Relaxed structures from a DFT study of the bcc Mo(110) / 29 O atoms per nm² / hcp Ru(0001) junction

They can include metastable forms and reference structures, such as a clean host or a free molecule. Learned potentials proposed many of the starting structures, and made any amorphous part.

The stack (Mo84O28Ru76, net moment 0.6 μB), relaxed in r2SCAN under constraints:
188
Lattice="8.1495 0 0 1.4341 11.8579 0 0 0 39" pbc="T T F"
Mo 1.506 0.423 6.5
Mo 4.519 1.27 6.5
Mo 7.532 2.117 6.5
Mo 2.396 2.964 6.5
Mo 5.409 3.811 6.5
Mo 8.422 4.658 6.5
Mo 3.285 5.505 6.5
Mo 6.298 6.352 6.5
Mo 1.162 7.199 6.5
Mo 4.175 8.046 6.5
Mo 7.188 8.893 6.5
Mo 2.051 9.74 6.5
Mo 5.064 10.587 6.5
Mo 8.077 11.434 6.5
Mo 0 0 8.745
Mo 3.013 0.847 8.745
Mo 6.026 1.694 8.745
Mo 0.889 2.541 8.745
Mo 3.902 3.388 8.745
Mo 6.915 4.235 8.745
Mo 1.779 5.082 8.745
Mo 4.792 5.929 8.745
Mo 7.805 6.776 8.745
Mo 2.668 7.623 8.745
Mo 5.681 8.47 8.745
Mo 8.694 9.317 8.745
Mo 3.558 10.164 8.745
Mo 6.571 11.011 8.745
Mo 1.494 0.449 10.985
Mo 4.515 1.268 10.987
Mo 7.539 2.105 11.008
Mo 2.402 2.954 11.023
Mo 5.422 3.791 11
Mo 8.443 4.63 10.991
Mo 3.301 5.481 11.013
Mo 6.3 6.328 11.003
Mo 1.164 7.183 10.98
Mo 4.164 8.044 10.992
Mo 7.178 8.877 10.985
Mo 2.026 9.747 10.957
Mo 5.057 10.601 10.959
Mo 8.074 11.438 10.978
Mo 6.946 4.148 13.247
Mo 1.853 5.12 13.243
Mo 7.768 6.673 13.243
Mo 2.675 7.681 13.21
Mo 5.674 8.5 13.188
Mo 8.675 9.234 13.216
Mo 3.552 10.25 13.163
Mo 6.587 10.985 13.218
Mo 3.015 0.804 13.259
Mo 6.065 1.631 13.282
Mo 0.947 2.507 13.342
Mo 3.944 3.321 13.295
Mo 4.852 5.814 13.288
Mo 1.448 11.8 13.269
O 3.174 6.178 14.386
O 6.122 7.027 14.493
O 3.994 8.832 14.544
Mo 5.478 3.822 15.426
Mo 8.401 4.742 15.413
Mo 7.406 8.374 15.435
Mo 2.033 9.305 15.388
Mo 1.441 0.144 15.529
Mo 4.473 1.196 15.466
Mo 7.452 2.107 15.487
Mo 2.414 3.033 15.513
Mo 5.291 10.273 15.467
Mo 8.089 11.115 15.461
O 2.069 4.756 16.4
O 2.718 1.404 16.526
O 7.792 6.372 16.537
O 2.725 7.756 16.634
O 5.71 8.64 16.649
O 8.603 9.494 16.602
O 3.55 10.296 16.635
O 6.386 11.5 16.719
O 7.772 0.518 16.75
O 4.996 5.278 16.825
O 6.524 3.075 17.111
Mo 6.849 5.104 17.536
Mo 3.22 6.019 17.622
Mo 4.137 8.436 17.713
Mo 5.976 1.161 17.772
O 8.384 4.447 19.091
O 3.12 4.485 19.118
O 4.45 6.83 19.12
O 1.686 2.008 19.246
O 4.526 1.953 19.15
O 5.826 4.43 19.234
O 7.112 6.704 19.152
O 1.76 6.763 19.166
O 7.253 11.521 19.238
O 7.112 1.973 19.281
O 3.075 9.103 19.271
O 5.725 9.128 19.263
O 1.73 11.447 19.346
O 4.48 11.485 19.3
Mo 1.699 3.625 20.416
Mo 0.366 1.217 20.546
Mo 3.067 1.232 20.485
Mo 4.427 3.595 20.463
Mo 7.155 3.607 20.54
Mo 8.485 5.987 20.466
Ru 7.17 8.331 20.513
Mo 5.832 10.683 20.534
Mo 3.071 5.98 20.574
Mo 5.802 5.992 20.556
Mo 1.678 8.327 20.554
Mo 3.121 10.713 20.565
Mo 8.554 10.652 20.572
Mo 5.774 1.209 20.654
Mo 4.458 8.343 20.665
Ru 1.707 2.04 22.656
Ru 4.402 2.041 22.699
Ru 7.142 2.03 22.715
Ru 3.064 4.377 22.657
Ru 5.778 4.387 22.677
Ru 8.511 4.398 22.659
Ru 1.713 6.765 22.692
Ru 4.441 6.75 22.726
Ru 7.16 6.771 22.68
Ru 3.077 9.127 22.721
Ru 5.833 9.131 22.712
Ru 8.513 9.112 22.692
Ru 1.752 11.503 22.7
Ru 4.483 11.519 22.682
Ru 7.199 11.486 22.735
Ru 0.341 1.228 24.878
Ru 3.05 1.231 24.876
Ru 5.767 1.23 24.891
Ru 1.707 3.601 24.872
Ru 4.423 3.602 24.882
Ru 7.143 3.605 24.881
Ru 3.074 5.96 24.886
Ru 5.807 5.967 24.881
Ru 8.505 5.967 24.861
Ru 1.729 8.341 24.885
Ru 4.455 8.344 24.884
Ru 7.169 8.331 24.921
Ru 3.116 10.717 24.878
Ru 5.821 10.706 24.869
Ru 8.55 10.7 24.888
Ru 1.694 2.023 26.981
Ru 4.408 2.021 26.986
Ru 7.128 2.021 26.985
Ru 3.065 4.389 26.985
Ru 5.783 4.39 26.987
Ru 8.501 4.393 26.982
Ru 1.724 6.76 26.991
Ru 4.435 6.759 26.988
Ru 7.155 6.758 26.994
Ru 3.095 9.136 26.987
Ru 5.812 9.135 26.993
Ru 8.53 9.133 26.989
Ru 1.753 11.508 26.984
Ru 4.472 11.507 26.984
Ru 7.186 11.509 26.987
Ru 0.333 1.227 29.099
Ru 3.049 1.227 29.099
Ru 5.766 1.227 29.099
Ru 1.706 3.598 29.099
Ru 4.423 3.598 29.099
Ru 7.139 3.598 29.099
Ru 3.079 5.97 29.099
Ru 5.796 5.97 29.099
Ru 8.512 5.97 29.099
Ru 1.736 8.342 29.099
Ru 4.453 8.342 29.099
Ru 7.169 8.342 29.099
Ru 3.11 10.713 29.099
Ru 5.826 10.713 29.099
Ru 8.543 10.713 29.099
Ru 1.694 2.02 31.221
Ru 4.41 2.02 31.221
Ru 7.127 2.02 31.221
Ru 3.067 4.392 31.221
Ru 5.783 4.392 31.221
Ru 8.5 4.392 31.221
Ru 1.724 6.763 31.221
Ru 4.44 6.763 31.221
Ru 7.157 6.763 31.221
Ru 3.097 9.135 31.221
Ru 5.814 9.135 31.221
Ru 8.53 9.135 31.221
Ru 1.754 11.507 31.221
Ru 4.471 11.507 31.221
Ru 7.187 11.507 31.221

The stack (Mo82O28Ru76, net moment 0.7 μB), relaxed in r2SCAN under constraints:
186
Lattice="8.1495 0 0 1.4341 11.8579 0 0 0 39" pbc="T T F"
Mo 1.506 0.423 6.5
Mo 4.519 1.27 6.5
Mo 7.532 2.117 6.5
Mo 2.396 2.964 6.5
Mo 5.409 3.811 6.5
Mo 8.422 4.658 6.5
Mo 3.285 5.505 6.5
Mo 6.298 6.352 6.5
Mo 1.162 7.199 6.5
Mo 4.175 8.046 6.5
Mo 7.188 8.893 6.5
Mo 2.051 9.74 6.5
Mo 5.064 10.587 6.5
Mo 8.077 11.434 6.5
Mo 0 0 8.745
Mo 3.013 0.847 8.745
Mo 6.026 1.694 8.745
Mo 0.889 2.541 8.745
Mo 3.902 3.388 8.745
Mo 6.915 4.235 8.745
Mo 1.779 5.082 8.745
Mo 4.792 5.929 8.745
Mo 7.805 6.776 8.745
Mo 2.668 7.623 8.745
Mo 5.681 8.47 8.745
Mo 8.694 9.317 8.745
Mo 3.558 10.164 8.745
Mo 6.571 11.011 8.745
Mo 1.498 0.443 10.981
Mo 4.523 1.26 11.014
Mo 7.55 2.095 11.002
Mo 2.407 2.954 11
Mo 5.428 3.796 10.989
Mo 8.447 4.643 10.968
Mo 3.315 5.487 11
Mo 6.297 6.343 11.003
Mo 1.165 7.179 10.983
Mo 4.161 8.04 10.995
Mo 7.173 8.877 10.988
Mo 2.029 9.752 10.964
Mo 5.054 10.608 10.967
Mo 8.066 11.444 10.994
Mo 3.92 3.322 13.236
Mo 6.927 4.161 13.172
Mo 1.848 5.099 13.239
Mo 2.686 7.665 13.225
Mo 5.663 8.518 13.179
Mo 8.718 9.253 13.207
Mo 3.556 10.237 13.178
Mo 3.037 0.817 13.301
Mo 0.884 2.563 13.288
Mo 4.863 5.804 13.334
Mo 7.802 6.651 13.258
Mo 6.595 10.952 13.255
Mo 1.464 11.825 13.274
Mo 6.037 1.663 13.36
O 3.144 6.151 14.405
O 6.177 7.101 14.479
O 3.946 8.79 14.585
Mo 1.508 0.315 15.428
Mo 2.358 3.028 15.427
Mo 7.405 8.529 15.385
Mo 8.102 11.206 15.432
Mo 4.467 1.21 15.511
Mo 7.568 2.267 15.524
Mo 5.389 3.964 15.503
Mo 8.449 5.056 15.541
Mo 2.027 9.283 15.451
Mo 5.206 10.321 15.505
O 3.373 10.554 16.444
O 7.923 0.657 16.476
O 4.052 2.862 16.459
O 7.14 3.96 16.451
O 1.977 4.706 16.524
O 5.147 5.736 16.525
O 2.194 7.597 16.484
O 8.566 9.627 16.608
O 6.363 11.521 16.581
O 7.764 6.742 16.684
O 5.777 8.697 16.67
Mo 1.517 6.294 17.52
Mo 5.806 7.008 17.59
O 2.905 5.523 18.965
O 8.465 5.477 19.041
O 4.439 7.741 18.982
O 2.96 0.669 19.141
O 1.609 3.062 19.132
O 4.345 3.066 19.136
O 7.051 3.057 19.136
O 5.741 5.506 19.089
O 1.557 7.777 19.072
O 7.051 7.773 19.099
O 0.203 0.633 19.196
O 5.707 0.635 19.181
O 2.942 10.123 19.173
O 5.785 10.16 19.159
Mo 4.323 4.655 20.331
Mo 4.384 9.379 20.346
Mo 2.975 2.256 20.381
Mo 5.686 2.256 20.38
Mo 8.41 2.259 20.389
Mo 1.638 4.638 20.383
Mo 7.073 4.636 20.364
Mo 3 7.027 20.367
Mo 8.394 7.015 20.446
Mo 1.602 9.376 20.41
Ru 7.102 9.38 20.444
Mo 3.034 11.725 20.405
Mo 5.736 11.714 20.388
Mo 8.467 11.707 20.426
Mo 5.709 7.018 20.503
Ru 4.327 3.079 22.534
Ru 7.045 3.064 22.541
Ru 2.99 5.435 22.539
Ru 3.009 10.155 22.546
Ru 0.232 0.685 22.562
Ru 2.956 0.685 22.568
Ru 5.677 0.68 22.565
Ru 1.615 3.067 22.555
Ru 5.695 5.41 22.554
Ru 8.418 5.417 22.561
Ru 1.648 7.804 22.568
Ru 4.344 7.806 22.568
Ru 7.077 7.818 22.587
Ru 5.732 10.163 22.554
Ru 8.436 10.162 22.566
Ru 2.968 2.271 24.728
Ru 5.68 2.269 24.736
Ru 8.396 2.267 24.733
Ru 1.626 4.639 24.741
Ru 4.334 4.64 24.741
Ru 7.055 4.639 24.744
Ru 5.712 7.005 24.744
Ru 8.423 7.005 24.732
Ru 1.646 9.387 24.742
Ru 4.373 9.382 24.733
Ru 3.025 11.748 24.721
Ru 5.741 11.741 24.713
Ru 8.461 11.743 24.737
Ru 2.994 7.003 24.753
Ru 7.084 9.382 24.783
Ru 0.235 0.688 26.838
Ru 2.951 0.687 26.833
Ru 5.664 0.692 26.841
Ru 1.608 3.057 26.839
Ru 4.322 3.058 26.84
Ru 7.04 3.057 26.837
Ru 5.698 5.429 26.847
Ru 8.411 5.431 26.847
Ru 4.349 7.803 26.848
Ru 3.012 10.177 26.838
Ru 5.723 10.176 26.849
Ru 8.445 10.176 26.849
Ru 2.98 5.43 26.85
Ru 1.638 7.802 26.85
Ru 7.069 7.8 26.853
Ru 2.963 2.267 28.957
Ru 5.679 2.267 28.957
Ru 8.396 2.267 28.957
Ru 1.62 4.639 28.957
Ru 4.336 4.639 28.957
Ru 7.053 4.639 28.957
Ru 2.993 7.01 28.957
Ru 5.709 7.01 28.957
Ru 8.426 7.01 28.957
Ru 1.65 9.382 28.957
Ru 4.366 9.382 28.957
Ru 7.083 9.382 28.957
Ru 3.023 11.754 28.957
Ru 5.74 11.754 28.957
Ru 8.456 11.754 28.957
Ru 0.234 0.689 31.078
Ru 2.95 0.689 31.078
Ru 5.667 0.689 31.078
Ru 1.607 3.061 31.078
Ru 4.324 3.061 31.078
Ru 7.04 3.061 31.078
Ru 2.98 5.432 31.078
Ru 5.697 5.432 31.078
Ru 8.413 5.432 31.078
Ru 1.637 7.804 31.078
Ru 4.354 7.804 31.078
Ru 7.07 7.804 31.078
Ru 3.011 10.175 31.078
Ru 5.727 10.175 31.078
Ru 8.444 10.175 31.078

The stack (Mo82O28Ru76, net moment 1.8 μB), relaxed in r2SCAN under constraints:
186
Lattice="8.1495 0 0 1.4341 11.8579 0 0 0 39" pbc="T T F"
Mo 1.506 0.423 6.5
Mo 4.519 1.27 6.5
Mo 7.532 2.117 6.5
Mo 2.396 2.964 6.5
Mo 5.409 3.811 6.5
Mo 8.422 4.658 6.5
Mo 3.285 5.505 6.5
Mo 6.298 6.352 6.5
Mo 1.162 7.199 6.5
Mo 4.175 8.046 6.5
Mo 7.188 8.893 6.5
Mo 2.051 9.74 6.5
Mo 5.064 10.587 6.5
Mo 8.077 11.434 6.5
Mo 0 0 8.745
Mo 3.013 0.847 8.745
Mo 6.026 1.694 8.745
Mo 0.889 2.541 8.745
Mo 3.902 3.388 8.745
Mo 6.915 4.235 8.745
Mo 1.779 5.082 8.745
Mo 4.792 5.929 8.745
Mo 7.805 6.776 8.745
Mo 2.668 7.623 8.745
Mo 5.681 8.47 8.745
Mo 8.694 9.317 8.745
Mo 3.558 10.164 8.745
Mo 6.571 11.011 8.745
Mo 1.498 0.436 10.983
Mo 4.517 1.267 11.024
Mo 7.538 2.095 11
Mo 2.413 2.929 10.971
Mo 5.418 3.791 10.977
Mo 8.441 4.656 10.986
Mo 3.313 5.502 10.998
Mo 6.286 6.347 11.005
Mo 1.171 7.202 10.98
Mo 4.156 8.055 10.995
Mo 7.171 8.886 10.99
Mo 2.04 9.74 10.986
Mo 5.052 10.615 10.974
Mo 8.059 11.452 10.989
Mo 1.816 4.984 13.103
Mo 6.901 4.19 13.201
Mo 5.639 8.536 13.18
Mo 8.71 9.334 13.209
Mo 3.542 10.226 13.196
Mo 3.022 0.844 13.325
Mo 0.85 2.535 13.266
Mo 3.884 3.403 13.251
Mo 4.931 5.851 13.282
Mo 7.832 6.791 13.278
Mo 2.614 7.604 13.32
Mo 6.575 10.978 13.259
Mo 1.451 11.841 13.284
Mo 6.004 1.683 13.35
O 1.377 6.39 14.463
O 6.143 7.119 14.484
O 3.928 8.764 14.601
Mo 8.342 4.961 15.327
Mo 1.487 0.341 15.444
Mo 2.284 3.109 15.446
Mo 7.371 8.57 15.38
Mo 2.023 9.344 15.444
Mo 8.075 11.249 15.439
Mo 4.428 1.28 15.527
Mo 7.539 2.245 15.512
Mo 5.414 3.96 15.53
Mo 5.196 10.338 15.511
O 7.913 0.656 16.515
O 3.981 2.936 16.47
O 7.165 3.906 16.493
O 2.252 7.654 16.548
O 3.379 10.576 16.459
O 1.849 4.738 16.581
O 5.184 5.754 16.553
O 8.555 9.661 16.593
O 6.323 11.575 16.574
O 7.827 6.726 16.651
O 5.776 8.709 16.701
Mo 1.573 6.355 17.57
Mo 5.887 7.015 17.598
O 2.978 5.548 18.989
O 4.522 7.758 19.014
O 5.825 5.525 19.111
O 8.537 5.503 19.081
O 1.639 7.806 19.115
O 7.135 7.791 19.117
O 0.287 0.656 19.228
O 3.043 0.691 19.173
O 5.789 0.654 19.208
O 1.69 3.084 19.169
O 4.428 3.085 19.161
O 7.134 3.078 19.174
O 3.025 10.144 19.205
O 5.869 10.18 19.185
Mo 0.343 2.281 20.421
Mo 3.058 2.278 20.411
Mo 5.767 2.276 20.409
Mo 1.719 4.66 20.413
Mo 4.405 4.676 20.353
Mo 7.152 4.657 20.396
Mo 3.085 7.047 20.4
Mo 1.687 9.401 20.447
Mo 4.469 9.399 20.373
Mo 3.117 11.746 20.435
Mo 5.819 11.733 20.417
Mo 5.793 7.039 20.524
Mo 8.472 7.039 20.482
Ru 7.186 9.399 20.47
Mo 8.549 11.728 20.454
Ru 0.315 0.706 22.593
Ru 3.039 0.707 22.598
Ru 5.76 0.701 22.595
Ru 1.698 3.089 22.585
Ru 4.41 3.101 22.563
Ru 7.127 3.085 22.572
Ru 5.776 5.432 22.583
Ru 8.5 5.439 22.591
Ru 3.074 5.455 22.569
Ru 1.732 7.825 22.601
Ru 4.428 7.826 22.597
Ru 7.158 7.84 22.617
Ru 3.094 10.177 22.578
Ru 5.815 10.184 22.582
Ru 8.517 10.184 22.597
Ru 5.824 11.762 24.743
Ru 0.33 2.288 24.764
Ru 3.052 2.292 24.758
Ru 5.763 2.291 24.765
Ru 1.709 4.661 24.772
Ru 4.417 4.661 24.771
Ru 7.137 4.66 24.774
Ru 3.077 7.024 24.783
Ru 5.795 7.027 24.774
Ru 8.506 7.026 24.762
Ru 1.729 9.409 24.772
Ru 4.457 9.403 24.763
Ru 7.167 9.403 24.814
Ru 3.108 11.77 24.751
Ru 8.544 11.764 24.767
Ru 0.319 0.71 26.869
Ru 3.035 0.709 26.864
Ru 5.748 0.714 26.872
Ru 1.691 3.079 26.869
Ru 4.406 3.08 26.871
Ru 7.123 3.079 26.868
Ru 3.064 5.451 26.881
Ru 5.781 5.451 26.877
Ru 8.495 5.452 26.877
Ru 1.721 7.824 26.881
Ru 4.433 7.825 26.878
Ru 7.153 7.822 26.884
Ru 3.095 10.198 26.868
Ru 5.807 10.198 26.879
Ru 8.529 10.198 26.88
Ru 0.33 2.289 28.988
Ru 3.046 2.289 28.988
Ru 5.763 2.289 28.988
Ru 1.703 4.66 28.988
Ru 4.42 4.66 28.988
Ru 7.136 4.66 28.988
Ru 3.077 7.032 28.988
Ru 5.793 7.032 28.988
Ru 8.51 7.032 28.988
Ru 1.734 9.404 28.988
Ru 4.45 9.404 28.988
Ru 7.167 9.404 28.988
Ru 3.107 11.775 28.988
Ru 5.824 11.775 28.988
Ru 8.54 11.775 28.988
Ru 0.317 0.711 31.109
Ru 3.034 0.711 31.109
Ru 5.75 0.711 31.109
Ru 1.691 3.082 31.109
Ru 4.407 3.082 31.109
Ru 7.124 3.082 31.109
Ru 3.064 5.454 31.109
Ru 5.781 5.454 31.109
Ru 8.497 5.454 31.109
Ru 1.721 7.825 31.109
Ru 4.438 7.825 31.109
Ru 7.154 7.825 31.109
Ru 3.095 10.197 31.109
Ru 5.811 10.197 31.109
Ru 8.528 10.197 31.109

One of the parted halves (Mo69O13), relaxed in r2SCAN with the first 28 atoms held:
82
Lattice="8.1495 0 0 1.4341 11.8579 0 0 0 39" pbc="T T F"
Mo 1.506 0.423 6.5
Mo 4.519 1.27 6.5
Mo 7.532 2.117 6.5
Mo 2.396 2.964 6.5
Mo 5.409 3.811 6.5
Mo 8.422 4.658 6.5
Mo 3.285 5.505 6.5
Mo 6.298 6.352 6.5
Mo 1.162 7.199 6.5
Mo 4.175 8.046 6.5
Mo 7.188 8.893 6.5
Mo 2.051 9.74 6.5
Mo 5.064 10.587 6.5
Mo 8.077 11.434 6.5
Mo 0 0 8.745
Mo 3.013 0.847 8.745
Mo 6.026 1.694 8.745
Mo 0.889 2.541 8.745
Mo 3.902 3.388 8.745
Mo 6.915 4.235 8.745
Mo 1.779 5.082 8.745
Mo 4.792 5.929 8.745
Mo 7.805 6.776 8.745
Mo 2.668 7.623 8.745
Mo 5.681 8.47 8.745
Mo 8.694 9.317 8.745
Mo 3.558 10.164 8.745
Mo 6.571 11.011 8.745
Mo 1.494 0.451 10.984
Mo 4.507 1.268 11.009
Mo 7.521 2.113 11.011
Mo 2.38 2.956 11.013
Mo 5.411 3.789 11.003
Mo 8.425 4.627 10.975
Mo 3.295 5.486 10.958
Mo 6.31 6.346 10.975
Mo 1.177 7.19 10.972
Mo 4.172 8.053 10.996
Mo 7.179 8.902 10.978
Mo 2.048 9.746 10.976
Mo 5.069 10.594 10.985
Mo 8.077 11.443 10.992
Mo 7.798 6.763 13.133
Mo 1.735 5.118 13.221
Mo 4.771 5.901 13.183
Mo 8.737 9.256 13.197
Mo 3.574 10.249 13.185
Mo 3.045 0.808 13.286
Mo 6.053 1.662 13.306
Mo 0.892 2.526 13.325
Mo 3.87 3.379 13.307
Mo 6.87 4.247 13.26
Mo 2.713 7.579 13.252
Mo 5.697 8.395 13.261
Mo 6.617 10.967 13.257
Mo 1.467 11.822 13.285
O 4.044 8.88 14.604
Mo 5.327 3.893 15.432
Mo 8.337 4.866 15.408
Mo 3.197 5.606 15.435
Mo 6.191 6.38 15.443
Mo 7.569 8.603 15.406
Mo 2.106 9.332 15.406
Mo 1.49 0.274 15.532
Mo 4.516 1.205 15.517
Mo 7.49 2.107 15.477
Mo 2.316 2.996 15.485
Mo 5.403 10.344 15.457
Mo 8.171 11.224 15.511
O 7.979 6.721 16.239
O 1.83 4.633 16.523
O 2.787 7.453 16.46
O 7.977 0.572 16.649
O 2.748 1.461 16.613
O 5.819 2.403 16.625
O 4.849 5.548 16.598
O 5.735 8.465 16.697
O 8.77 9.636 16.675
O 3.56 10.394 16.699
O 6.466 11.475 16.681
Mo 3.965 8.611 17.341
O 3.762 8.518 18.999

One of the parted halves (Mo15O15Ru76), relaxed in r2SCAN with the first 30 atoms held:
106
Lattice="8.1495 0 0 1.4341 11.8579 0 0 0 39" pbc="T T F"
Ru 0.333 1.227 29.099
Ru 3.049 1.227 29.099
Ru 5.766 1.227 29.099
Ru 1.706 3.598 29.099
Ru 4.423 3.598 29.099
Ru 7.139 3.598 29.099
Ru 3.079 5.97 29.099
Ru 5.796 5.97 29.099
Ru 8.512 5.97 29.099
Ru 1.736 8.342 29.099
Ru 4.453 8.342 29.099
Ru 7.169 8.342 29.099
Ru 3.11 10.713 29.099
Ru 5.826 10.713 29.099
Ru 8.543 10.713 29.099
Ru 1.694 2.02 31.221
Ru 4.41 2.02 31.221
Ru 7.127 2.02 31.221
Ru 3.067 4.392 31.221
Ru 5.783 4.392 31.221
Ru 8.5 4.392 31.221
Ru 1.724 6.763 31.221
Ru 4.44 6.763 31.221
Ru 7.157 6.763 31.221
Ru 3.097 9.135 31.221
Ru 5.814 9.135 31.221
Ru 8.53 9.135 31.221
Ru 1.754 11.507 31.221
Ru 4.471 11.507 31.221
Ru 7.187 11.507 31.221
O 5.265 1.453 16.613
O 7.584 0.172 16.677
Mo 6.405 0.832 17.661
O 7.111 2.004 19.083
O 7.226 11.461 19.083
O 1.695 2.024 19.29
O 4.449 1.999 19.292
O 3.068 4.419 19.285
O 5.798 4.447 19.297
O 8.47 4.474 19.314
O 1.614 6.83 19.344
O 4.487 6.764 19.31
O 5.915 9.049 19.327
O 3.043 9.107 19.335
O 1.711 11.457 19.312
O 4.49 11.487 19.279
Mo 0.345 1.228 20.518
Mo 3.056 1.225 20.526
Mo 1.708 3.612 20.519
Mo 4.417 3.595 20.515
Mo 7.135 3.587 20.511
Mo 3.065 5.999 20.505
Mo 5.812 5.964 20.547
Mo 4.477 8.354 20.528
Mo 3.121 10.722 20.535
Mo 5.839 10.673 20.487
Mo 5.775 1.202 20.566
Mo 8.456 5.989 20.566
Mo 1.69 8.382 20.576
Mo 8.546 10.67 20.568
Ru 7.193 8.317 20.666
Ru 1.693 2.013 22.694
Ru 4.416 2.017 22.697
Ru 7.126 2.012 22.71
Ru 3.069 4.399 22.677
Ru 5.782 4.387 22.69
Ru 8.492 4.389 22.691
Ru 1.719 6.763 22.712
Ru 4.444 6.758 22.687
Ru 7.153 6.762 22.739
Ru 3.097 9.133 22.699
Ru 5.824 9.128 22.707
Ru 8.528 9.133 22.736
Ru 1.751 11.506 22.694
Ru 4.487 11.498 22.692
Ru 7.192 11.488 22.714
Ru 0.333 1.224 24.873
Ru 3.051 1.227 24.871
Ru 5.768 1.224 24.889
Ru 1.711 3.595 24.87
Ru 4.421 3.598 24.877
Ru 7.137 3.591 24.875
Ru 3.081 5.963 24.886
Ru 5.798 5.965 24.887
Ru 8.508 5.967 24.869
Ru 1.734 8.343 24.872
Ru 4.461 8.337 24.864
Ru 7.169 8.336 24.931
Ru 3.113 10.715 24.866
Ru 5.828 10.704 24.867
Ru 8.546 10.708 24.889
Ru 1.694 2.02 26.98
Ru 4.407 2.02 26.985
Ru 7.128 2.021 26.984
Ru 3.065 4.39 26.982
Ru 5.783 4.39 26.983
Ru 8.5 4.39 26.98
Ru 1.725 6.761 26.99
Ru 4.435 6.763 26.988
Ru 7.155 6.756 26.994
Ru 3.099 9.134 26.978
Ru 5.809 9.137 26.994
Ru 8.533 9.133 26.994
Ru 1.757 11.506 26.984
Ru 4.471 11.505 26.979
Ru 7.185 11.508 26.991

One of the parted halves (Mo70O14), relaxed in r2SCAN with the first 28 atoms held:
84
Lattice="8.1495 0 0 1.4341 11.8579 0 0 0 39" pbc="T T F"
Mo 1.506 0.423 6.5
Mo 4.519 1.27 6.5
Mo 7.532 2.117 6.5
Mo 2.396 2.964 6.5
Mo 5.409 3.811 6.5
Mo 8.422 4.658 6.5
Mo 3.285 5.505 6.5
Mo 6.298 6.352 6.5
Mo 1.162 7.199 6.5
Mo 4.175 8.046 6.5
Mo 7.188 8.893 6.5
Mo 2.051 9.74 6.5
Mo 5.064 10.587 6.5
Mo 8.077 11.434 6.5
Mo 0 0 8.745
Mo 3.013 0.847 8.745
Mo 6.026 1.694 8.745
Mo 0.889 2.541 8.745
Mo 3.902 3.388 8.745
Mo 6.915 4.235 8.745
Mo 1.779 5.082 8.745
Mo 4.792 5.929 8.745
Mo 7.805 6.776 8.745
Mo 2.668 7.623 8.745
Mo 5.681 8.47 8.745
Mo 8.694 9.317 8.745
Mo 3.558 10.164 8.745
Mo 6.571 11.011 8.745
Mo 1.512 0.422 10.972
Mo 4.522 1.277 10.991
Mo 7.54 2.117 11.002
Mo 2.404 2.958 10.999
Mo 5.412 3.811 11
Mo 8.435 4.653 10.971
Mo 3.305 5.489 11.01
Mo 6.312 6.333 10.996
Mo 1.19 7.191 10.981
Mo 4.169 8.034 11.002
Mo 7.174 8.884 10.974
Mo 2.047 9.747 10.97
Mo 5.064 10.608 10.974
Mo 8.078 11.447 10.991
Mo 0.902 2.494 13.225
Mo 1.759 5.089 13.212
Mo 7.765 6.733 13.216
Mo 2.645 7.631 13.23
Mo 5.65 8.518 13.17
Mo 8.683 9.273 13.168
Mo 3.589 10.152 13.224
Mo 6.603 10.97 13.206
Mo 3.031 0.821 13.272
Mo 6.013 1.666 13.29
Mo 3.895 3.369 13.266
Mo 6.947 4.171 13.255
Mo 4.821 5.914 13.322
Mo 1.46 11.812 13.278
O 6.17 7.119 14.618
Mo 8.441 4.762 15.303
Mo 3.216 5.572 15.433
Mo 7.435 8.641 15.362
Mo 2.099 9.415 15.367
Mo 5.234 10.418 15.423
Mo 8.168 11.289 15.441
Mo 1.587 0.312 15.535
Mo 4.558 1.012 15.527
Mo 7.643 2.034 15.489
Mo 2.333 2.952 15.466
Mo 5.461 3.804 15.496
O 2.6 7.475 15.663
O 8.023 6.632 16.304
O 3.688 4.032 16.522
O 8.025 0.454 16.648
O 2.907 1.376 16.645
O 8.607 9.676 16.576
O 3.514 10.448 16.62
Mo 6.296 6.028 16.7
O 5.662 8.935 16.738
O 5.872 2.267 16.843
O 4.457 6.516 16.942
O 0.543 3.358 17.05
Mo 3.793 8.384 17.043
Mo 6.94 3.789 17.572
O 6.512 5.343 18.512
O 3.117 8.431 18.568
